Relaxed structures: I4/mcm W2B(101) on Ibam Ba2ZnSb2(110)

3 cells of W2B(101) on 1 of Ba2ZnSb2(110), with [10-1] along [001]; the film is strained by −4.4% and −4.6% in the plane and +3.8% along its normal. The learned potential PET-MAD placed the film on the substrate, for up to three pairs of terminations. DFT then relaxed up to 6 Å on each side of the interface, with the rest of the substrate held and the rest of the film rigid, and the same atoms of each slab alone.

The interface (21 B, 16 Ba, 16 Sb, 42 W and 8 Zn atoms), relaxed in r2SCAN+rVV10:
103
Lattice="6.9684 0 0 -3.4842 7.9499 0 0 0 51.2" pbc="T T F"
Ba -0.002 1.152 6.71
Sb 3.483 1.131 7.271
Ba 3.484 4.507 8.34
Sb -0.003 3.837 8.682
Zn 1.801 1.826 9.337
Zn 5.162 1.827 9.337
Sb 3.483 7.713 9.876
Ba 0 7.015 10.243
Sb 3.483 2.556 11.344
Ba 0 2.603 12.063
Ba 3.484 5.77 12.915
Sb 0 5.804 13.672
Ba 3.484 1.277 14.672
Sb 0 0.645 15.091
Zn -1.742 6.529 15.7
Zn 1.742 6.529 15.7
Sb 3.484 4.463 16.31
Ba 0 3.832 16.728
Sb 0 7.254 17.729
Ba 3.484 7.289 18.486
Ba 3.484 2.505 19.338
Sb 0 2.54 20.095
Ba 0 5.962 21.095
Sb 3.484 5.331 21.513
Zn 1.742 3.265 22.123
Zn 5.226 3.265 22.123
Sb 3.484 1.199 22.733
Ba 0 0.567 23.151
Sb 0 3.99 24.151
Ba 3.484 4.024 24.908
Ba 0 7.191 25.76
Sb 3.396 7.073 26.674
Ba -0.169 2.528 27.438
Sb 3.213 2.114 27.671
Zn -1.743 7.842 28.432
Zn -0.229 5.874 29.073
Ba 3.456 4.883 29.793
Ba 4.229 0.675 30.473
Sb -2.597 7.872 31.001
Sb 0.293 4.294 31.239
W -1.068 6.142 32.848
W 2.464 3.417 32.947
W 5.999 0.774 32.995
W 5.267 3.401 33.286
B 3.893 5.197 33.278
W 1.777 0.757 33.44
B 0.427 2.528 33.356
W 1.73 6.006 33.397
B 0.422 7.803 33.376
W 3.89 1.655 34.745
W 0.378 4.308 34.775
W 3.849 6.937 34.761
B -1.754 5.124 34.854
B 1.707 7.759 34.942
B 1.74 2.491 34.963
W 3.201 4.242 35.326
W -0.298 1.578 35.363
W -0.314 6.867 35.357
W 1.884 0.789 36.618
W 5.36 3.446 36.612
W 1.882 6.092 36.609
B 3.317 2.539 36.974
B -0.165 5.183 36.999
B 3.318 7.838 36.995
W 4.698 0.758 37.196
W 1.223 3.402 37.188
W -2.266 6.058 37.195
W -0.145 1.632 38.513
W 3.34 4.282 38.513
W -0.145 6.932 38.513
B 4.755 2.521 38.807
B 1.271 5.17 38.807
B -2.213 7.82 38.807
W 2.685 1.635 39.1
W -0.799 4.285 39.1
W 2.685 6.935 39.1
W 4.811 0.772 40.385
W 1.327 3.422 40.385
W -2.158 6.072 40.385
B -0.757 2.536 40.658
B 2.727 5.186 40.658
B -0.757 7.836 40.658
W 0.654 0.768 40.966
W 4.138 3.418 40.966
W 0.654 6.068 40.966
W 2.8 1.618 42.246
W -0.685 4.268 42.246
W 2.8 6.918 42.246
B 0.733 2.498 42.499
B 4.217 5.148 42.499
B 0.733 7.798 42.499
W 5.592 1.662 42.88
W 2.107 4.312 42.88
W -1.377 6.962 42.88
W 0.74 0.809 44.132
W 4.224 3.459 44.132
W 0.74 6.109 44.132
B 2.137 2.556 44.363
B -1.347 5.205 44.363
B 2.137 7.856 44.363
W 3.569 0.86 44.568
W 0.085 3.51 44.568
W 3.569 6.16 44.568

The slab of Ibam Ba2ZnSb2(110) alone (16 Ba, 16 Sb and 8 Zn atoms), relaxed in r2SCAN+rVV10:
40
Lattice="6.9684 0 0 -3.4842 7.9499 0 0 0 38.4" pbc="T T F"
Ba -0.002 1.152 6.997
Sb 3.483 1.131 7.558
Ba 3.484 4.507 8.627
Sb -0.003 3.837 8.97
Zn 1.801 1.826 9.624
Zn 5.162 1.827 9.624
Sb 3.483 7.713 10.164
Ba 0 7.015 10.53
Sb 3.483 2.556 11.631
Ba 0 2.603 12.35
Ba 3.484 5.77 13.202
Sb 0 5.804 13.959
Ba 3.484 1.277 14.96
Sb 0 0.645 15.378
Zn -1.742 6.529 15.988
Zn 1.742 6.529 15.988
Sb 3.484 4.463 16.597
Ba 0 3.832 17.016
Sb 0 7.254 18.016
Ba 3.484 7.289 18.773
Ba 3.484 2.505 19.625
Sb 0 2.54 20.382
Ba 0 5.962 21.382
Sb 3.484 5.331 21.801
Zn 1.742 3.265 22.41
Zn 5.226 3.265 22.41
Sb 3.484 1.199 23.02
Ba 0 0.567 23.438
Sb 0 3.99 24.439
Ba 3.484 4.024 25.196
Ba 0 7.191 26.048
Sb 3.484 7.242 26.763
Ba -0.001 2.751 27.904
Sb 3.482 2.099 28.247
Zn 1.7 0.019 28.789
Zn 5.269 0.021 28.79
Sb 0.002 5.943 29.427
Ba 3.482 5.322 29.764
Sb 0.003 0.688 30.849
Ba 3.485 0.687 31.412

The strained slab of I4/mcm W2B(101) alone (21 B and 42 W atoms), relaxed in r2SCAN+rVV10:
63
Lattice="6.9684 0 0 -3.4842 7.9499 0 0 0 25.6" pbc="T T F"
W 5.887 0.754 7.018
W 2.402 3.404 7.019
W -1.082 6.054 7.019
B 3.748 5.176 7.15
B 0.264 2.526 7.15
B 0.265 7.826 7.152
W 1.697 0.8 7.466
W 5.181 3.451 7.466
W 1.697 6.1 7.466
W 3.86 1.605 8.688
W 0.376 4.254 8.688
W 3.86 6.904 8.688
B 1.766 2.472 9.056
B -1.718 5.122 9.056
B 1.766 7.772 9.056
W -0.305 1.591 9.346
W 3.18 4.241 9.346
W -0.305 6.891 9.346
W 1.844 0.761 10.617
W 5.328 3.411 10.617
W 1.844 6.061 10.617
B 3.268 2.517 10.944
B -0.217 5.167 10.944
B 3.268 7.817 10.944
W 4.667 0.753 11.189
W 1.183 3.403 11.189
W -2.301 6.053 11.189
W -0.175 1.614 12.508
W 3.309 4.264 12.508
W -0.175 6.914 12.508
B 4.725 2.503 12.803
B 1.24 5.153 12.803
B -2.244 7.803 12.803
W 2.654 1.617 13.095
W -0.83 4.267 13.095
W 2.654 6.917 13.095
W 4.78 0.754 14.38
W 1.296 3.404 14.38
W -2.188 6.054 14.38
B -0.788 2.518 14.653
B 2.696 5.168 14.653
B -0.788 7.818 14.653
W 0.624 0.751 14.961
W 4.108 3.401 14.961
W 0.623 6.051 14.961
W 2.769 1.6 16.241
W -0.715 4.25 16.241
W 2.769 6.9 16.241
B 0.702 2.48 16.494
B 4.187 5.13 16.494
B 0.702 7.78 16.494
W 5.561 1.644 16.875
W 2.077 4.294 16.875
W -1.407 6.944 16.875
W 0.71 0.791 18.127
W 4.194 3.441 18.127
W 0.71 6.091 18.127
B 2.106 2.538 18.358
B -1.378 5.188 18.358
B 2.106 7.838 18.358
W 3.538 0.843 18.564
W 0.054 3.492 18.564
W 3.538 6.142 18.564
